Relaxed structures from a DFT study of RuAl6 (Cmcm)

They can include metastable forms and reference structures, such as a clean host or a free molecule. Learned potentials proposed many of the starting structures, and made any amorphous part.

A crystal (RuAl6), relaxed in rev-vdW-DF2:
{"group": "Cmcm", "cell": {"a": 7.472, "b": 6.561, "c": 9.035}, "sites": [["Al", "8e", 0.1809, 0.5, 0], ["Al", "8f", 0, 0.141, 0.5997], ["Al", "8g", 0.18, 0.202, 0.25], ["Ru", "4c", 0, 0.4637, 0.75]]}
